Relaxed structures from a DFT study of F on O's site next to Si on Hf's site in HfO2 (Pca21)

They can include metastable forms and reference structures, such as a clean host or a free molecule. Learned potentials proposed many of the starting structures, and made any amorphous part.

A periodic cell (FHf47O95Si, charge -1), relaxed in r2SCAN:
144
Lattice="-5.2462 -10.0603 5.0588 -5.2462 5.0301 -10.1176 5.2462 -5.0301 -10.1176" pbc="T T T"
Hf -0.171 -1.183 -17.693
O -1.317 -4.777 -16.435
O -1.409 0.2 -16.439
O -3.193 -2.777 -15.991
O -0.621 -2.105 -15.827
Hf -2.451 -6.181 -15.207
Hf 0.182 -3.848 -15.177
Hf -2.46 -1.186 -15.181
O -3.882 -5.205 -13.904
O -1.23 -4.831 -13.907
O -3.879 -0.23 -13.909
O -1.226 0.213 -13.889
O -4.558 -7.929 -13.318
O -1.941 -7.18 -13.319
O 0.686 -2.873 -13.326
O -1.962 -2.16 -13.332
O -4.6 -2.957 -13.214
Hf 2.461 -3.857 -12.658
Hf -2.793 -8.893 -12.65
Hf -5.42 -6.264 -12.579
Hf -0.18 -6.2 -12.643
Hf -2.767 -3.869 -12.608
Hf -0.186 -1.167 -12.641
Hf -2.81 1.156 -12.645
O -4.012 -10.251 -11.377
O -1.398 -9.862 -11.391
O -4.023 -5.235 -11.359
O 1.215 -5.221 -11.384
O -1.401 -4.836 -11.37
O 3.84 -4.845 -11.383
O -4.05 -0.199 -11.372
O -1.446 0.194 -11.368
O -3.323 -7.902 -10.81
O -5.95 -7.203 -10.774
O -0.7 -7.178 -10.812
O -3.307 -2.88 -10.78
O 1.93 -2.858 -10.844
O -5.957 -2.162 -10.822
O -0.709 -2.167 -10.824
O -3.323 2.156 -10.818
Hf -2.436 -11.234 -10.107
Hf -5.072 -8.916 -10.103
Hf 0.17 -8.896 -10.129
Hf -2.458 -6.215 -10.102
Hf 2.809 -6.22 -10.111
Hf -5.085 -3.853 -10.109
Hf 0.181 -3.847 -10.136
Hf -2.457 -1.17 -10.106
Hf -5.084 1.176 -10.102
O -1.224 -9.842 -8.87
O 1.412 -5.212 -8.863
O -1.211 -4.815 -8.867
O -6.462 0.177 -8.861
O -3.848 -10.276 -8.841
O -3.841 -5.221 -8.84
O -6.463 -4.836 -8.835
O 4.027 -4.839 -8.845
O -3.832 -0.189 -8.849
O -1.2 0.194 -8.848
O -1.898 -12.269 -8.351
O -4.557 -7.9 -8.297
O 0.704 -7.855 -8.338
O -7.193 -7.189 -8.264
O -1.919 -7.179 -8.268
O 3.367 -7.219 -8.339
O -4.556 -2.855 -8.29
O 0.707 -2.849 -8.314
O -7.169 -2.167 -8.296
O -1.921 -2.146 -8.276
O -4.538 2.153 -8.282
Hf -0.147 -6.162 -7.659
Hf -2.794 -8.907 -7.581
Hf -5.423 -6.209 -7.593
Hf 2.453 -3.862 -7.576
Hf -8.046 -3.837 -7.56
Hf -2.803 -3.837 -7.593
Hf -0.153 -1.16 -7.578
Hf -5.416 -1.145 -7.59
Hf -2.781 1.173 -7.582
Hf -0.164 -11.184 -7.518
Hf 2.403 -8.886 -7.522
O 1.453 -10.497 -6.455
O -1.599 -10.079 -6.435
O -4.12 -10.226 -6.302
O -9.278 -5.252 -6.32
O -4.046 -5.215 -6.322
O 1.184 -5.194 -6.338
O -6.647 -4.842 -6.322
O -1.433 -4.787 -6.332
O -3.996 -0.205 -6.325
O -1.39 0.208 -6.319
O -3.279 -7.885 -5.76
O -5.934 -7.189 -5.763
F -0.729 -6.995 -5.833
O -3.333 -2.863 -5.759
O 1.919 -2.861 -5.755
O -0.694 -2.151 -5.766
O -5.954 -2.149 -5.781
O -3.301 2.158 -5.768
O -0.67 -12.246 -5.718
O -8.517 -2.955 -5.674
Hf -7.705 -6.202 -5.066
Hf -2.518 -6.147 -5.061
Hf 0.152 -3.855 -5.065
Hf -5.101 -3.84 -5.069
Hf -2.451 -1.163 -5.068
Hf 0.179 -13.937 -5.047
Hf -2.46 -11.25 -5.044
Hf -5.078 -8.874 -5.045
Si 0.159 -9.011 -4.508
O -3.816 -10.235 -3.776
O -9.089 -5.255 -3.782
O -3.862 -5.209 -3.806
O -6.474 -4.829 -3.799
O -1.242 -4.833 -3.804
O -3.84 -0.192 -3.798
O -1.215 0.179 -3.796
O -1.187 -9.898 -3.71
O -7.162 -7.2 -3.25
O -1.917 -7.195 -3.276
O -1.919 -12.242 -3.198
O -4.53 -7.881 -3.233
O -4.565 -2.862 -3.245
O 0.689 -2.876 -3.241
O -1.929 -2.164 -3.247
Hf -2.784 -8.874 -2.505
Hf -5.425 -6.196 -2.535
Hf -0.198 -6.192 -2.515
Hf -2.804 -3.843 -2.534
Hf -0.171 -1.174 -2.534
O -4.026 -5.223 -1.294
O -1.414 -4.837 -1.275
O -4.031 -10.241 -1.244
O -1.412 -9.869 -1.221
O -3.321 -7.887 -0.693
O -5.935 -7.187 -0.73
O -3.324 -2.857 -0.74
O -0.696 -2.175 -0.729
Hf -2.468 -11.226 0.029
Hf -5.078 -8.861 0.03
Hf -2.468 -6.182 0.022
O -3.877 -5.19 1.213
O -3.841 -10.245 1.281
O -4.552 -7.893 1.858
